Relaxed structures from a DFT study of these cases:
- the reaction O-H* + butanal → O-(butanal·H)* on amorphous HfO2 with 6.7 OH per nm²
- the reaction butanal → C4H7O* + H* (as an enolate) on amorphous HfO2 with 6.7 OH per nm²
- the reaction butanal → butanal* (bound by its C and its O) on amorphous HfO2 with 6.7 OH per nm²
- butanal adsorbed on amorphous HfO2 with 6.7 OH per nm²

They can include metastable forms and reference structures, such as a clean host or a free molecule. Learned potentials proposed many of the starting structures, and made any amorphous part.

A slab (C4H22Hf28O64), relaxed in r2SCAN+rVV10 with the first 49 atoms held:
118
Lattice="11.0452 0 0 -0.3012 10.8186 0 0 0 32.5" pbc="T T F"
H 3.936 6.808 6
O 4.146 7.474 6.655
H 0.503 1.544 7.021
H 2.618 3.776 7.006
O 1.034 0.885 7.479
O 1.971 3.436 7.627
H 6.892 8.544 7.691
O 1.544 9.102 7.87
O 9.528 8.735 8.066
Hf 3.057 7.979 8.209
H 4.377 10.627 8.22
O 2.018 6.307 8.3
O 4.565 9.685 8.312
O 6.901 8.256 8.61
Hf -0.088 9.996 8.558
O 10.165 4.413 8.75
Hf 2.333 1.742 8.914
O 4.261 1.958 8.916
Hf 1.026 4.792 8.981
H 6.879 6.044 8.958
O 9.872 0.572 9.287
O 6.962 5.309 9.578
O 7.57 2.533 9.751
Hf 8.725 8.243 9.782
O 1.72 0.124 9.932
Hf 5.617 9.168 10.042
O 1.548 3.061 10.13
Hf 8.717 4.309 10.109
O 3.958 7.954 10.117
Hf 5.618 2.347 10.356
O 9.403 6.454 10.39
O 10.53 9.066 10.431
O 5.564 0.263 10.567
Hf 8.797 1.012 10.78
O 7.66 9.826 10.836
O 0.983 5.385 10.872
O 5.046 4.194 10.951
O 6.887 7.56 10.973
O 9.74 2.813 11.216
Hf 6.206 5.764 11.69
O 1.466 8.172 11.661
Hf 0.732 10.249 11.7
Hf -0.152 6.857 11.828
Hf 0.517 3.438 11.92
O 7.726 4.499 11.956
O 4.279 2.08 12.061
O 6.846 1.814 12.203
Hf 3.387 7.977 12.179
O 5.192 9.052 12.168
O 9.955 0.165 12.267
O 0.983 1.473 12.348
O 4.168 6.113 12.325
Hf 5.161 0.307 12.646
O 10.298 5.031 12.597
O 2.802 10.172 12.554
Hf 7.389 8.7 12.737
Hf 4.019 4.007 12.75
O 9.414 8.092 12.79
O 2.09 3.843 13.163
O 6.749 6.891 13.455
O 6.688 10.455 13.494
Hf 7.462 3.116 13.636
O 5.758 4.247 13.607
O 0.452 9.909 13.728
O 0.4 6.848 13.906
Hf 10.792 1.063 14
O -0.064 3.148 14.237
O 3.023 8.101 14.24
O 8.861 1.73 14.265
O 4.418 0.206 14.539
Hf 10.226 5.139 14.583
Hf 2.262 10.071 14.736
O 8.28 4.703 14.805
H 5.778 4.972 14.832
Hf 10.164 8.6 14.75
O 7.947 8.769 14.832
O 3.193 5.177 14.984
Hf 7.902 0.141 15.147
O 1.577 1.219 15.112
O 6.551 1.846 15.101
Hf 1.874 3.332 15.163
O 3.892 2.843 15.357
Hf 7.446 6.739 15.374
Hf 1.926 6.79 15.36
O 9.627 10.522 15.397
O 9.486 6.839 15.617
O 5.849 5.448 15.745
O 0.757 5.025 15.834
O 0.973 8.593 15.838
Hf 4.913 1.307 16.167
Hf 4.259 4.719 16.745
O 3.117 10.458 16.68
O 6.244 10.685 16.726
O 6.7 7.669 16.986
H 6.173 9.753 17.011
O 2.972 6.459 17.134
O 2.412 3.573 17.311
O 5.406 3.043 17.429
H 6.087 7.172 17.55
H 1.785 0.381 17.693
H 1.76 4.135 17.745
C 2.841 0.12 17.851
H 3.02 2.145 17.969
H 3.184 6.909 17.956
O 3.587 1.337 18.094
H 1.627 8.422 18.099
H 5.553 2.936 18.371
O 4.916 5.607 18.458
H 5.663 5.255 18.946
H 3.744 9.616 18.987
C 2.724 10.014 19.036
C 1.701 8.887 19.083
H 0.711 9.313 19.272
H 2.657 10.616 19.948
H 3.012 7.399 19.991
H 1.29 7.049 20.168
C 2.028 7.853 20.152
H 2.049 8.306 21.147

A slab (C4H22Hf28O64), relaxed in r2SCAN+rVV10 with the first 49 atoms held:
118
Lattice="11.0452 0 0 -0.3012 10.8186 0 0 0 32.5" pbc="T T F"
H 3.936 6.808 6
O 4.146 7.474 6.655
H 0.503 1.544 7.021
H 2.618 3.776 7.006
O 1.034 0.885 7.479
O 1.971 3.436 7.627
H 6.892 8.544 7.691
O 1.544 9.102 7.87
O 9.528 8.735 8.066
Hf 3.057 7.979 8.209
H 4.377 10.627 8.22
O 2.018 6.307 8.3
O 4.565 9.685 8.312
O 6.901 8.256 8.61
Hf -0.088 9.996 8.558
O 10.165 4.413 8.75
Hf 2.333 1.742 8.914
O 4.261 1.958 8.916
Hf 1.026 4.792 8.981
H 6.879 6.044 8.958
O 9.872 0.572 9.287
O 6.962 5.309 9.578
O 7.57 2.533 9.751
Hf 8.725 8.243 9.782
O 1.72 0.124 9.932
Hf 5.617 9.168 10.042
O 1.548 3.061 10.13
Hf 8.717 4.309 10.109
O 3.958 7.954 10.117
Hf 5.618 2.347 10.356
O 9.403 6.454 10.39
O 10.53 9.066 10.431
O 5.564 0.263 10.567
Hf 8.797 1.012 10.78
O 7.66 9.826 10.836
O 0.983 5.385 10.872
O 5.046 4.194 10.951
O 6.887 7.56 10.973
O 9.74 2.813 11.216
Hf 6.206 5.764 11.69
O 1.466 8.172 11.661
Hf 0.732 10.249 11.7
Hf -0.152 6.857 11.828
Hf 0.517 3.438 11.92
O 7.726 4.499 11.956
O 4.279 2.08 12.061
O 6.846 1.814 12.203
Hf 3.387 7.977 12.179
O 5.192 9.052 12.168
O 9.961 0.164 12.26
O 0.985 1.475 12.346
O 4.17 6.112 12.327
Hf 5.169 0.308 12.643
O 10.3 5.032 12.599
O 2.805 10.173 12.553
Hf 4.018 4.006 12.749
Hf 7.388 8.696 12.741
O 9.411 8.09 12.791
O 2.089 3.842 13.169
O 6.743 6.885 13.46
O 6.694 10.456 13.492
Hf 7.468 3.114 13.634
O 5.753 4.229 13.617
O 0.452 9.907 13.725
O 0.399 6.854 13.911
Hf 10.792 1.062 13.997
O -0.068 3.15 14.24
O 3.022 8.105 14.239
O 8.862 1.724 14.254
O 4.431 0.234 14.524
Hf 10.23 5.143 14.586
Hf 2.273 10.085 14.715
O 8.284 4.693 14.816
Hf 10.169 8.599 14.756
O 7.943 8.763 14.836
H 5.787 4.937 14.859
O 3.19 5.178 14.999
Hf 7.905 0.135 15.148
O 1.57 1.218 15.105
O 6.577 1.858 15.136
Hf 1.866 3.337 15.172
O 3.861 2.829 15.387
Hf 7.443 6.73 15.38
Hf 1.926 6.806 15.376
O 9.627 10.521 15.396
O 9.482 6.837 15.618
O 0.755 5.034 15.842
O 5.867 5.404 15.775
O 0.972 8.602 15.849
Hf 4.919 1.311 16.185
O 3.136 10.478 16.635
O 6.244 10.67 16.718
Hf 4.241 4.706 16.758
O 6.705 7.64 16.998
H 6.17 9.742 17.013
O 2.985 6.493 17.136
O 2.412 3.574 17.331
O 5.457 3.027 17.432
H 6.385 3.275 17.379
H 1.772 0.43 17.571
H 6.128 7.133 17.59
C 2.804 0.119 17.782
H 1.769 4.129 17.788
H 3.029 2.12 18.036
H 3.228 6.939 17.952
O 3.579 1.301 18.11
O 4.898 5.583 18.466
H 2.06 9.033 18.537
C 2.565 9.933 18.904
H 5.47 5.08 19.049
H 3.618 9.681 19.076
H 0.867 10.688 19.98
C 1.908 10.419 20.188
H 2.708 0.514 20.523
H 1.45 8.451 20.976
C 1.957 9.367 21.288
H 2.989 9.107 21.533
H 1.475 9.72 22.201
